Relaxed crystal structures

AgGaSnS4 (I-4), relaxed in r2SCAN:
{"group": "I-4", "cell": {"a": 5.776, "c": 10.19}, "sites": [["Ag", "2a", 0, 0, 0], ["Ga", "2c", 0, 0.5, 0.25], ["Sn", "2b", 0, 0, 0.5], ["S", "8g", 0.2328, 0.2468, 0.361]]}
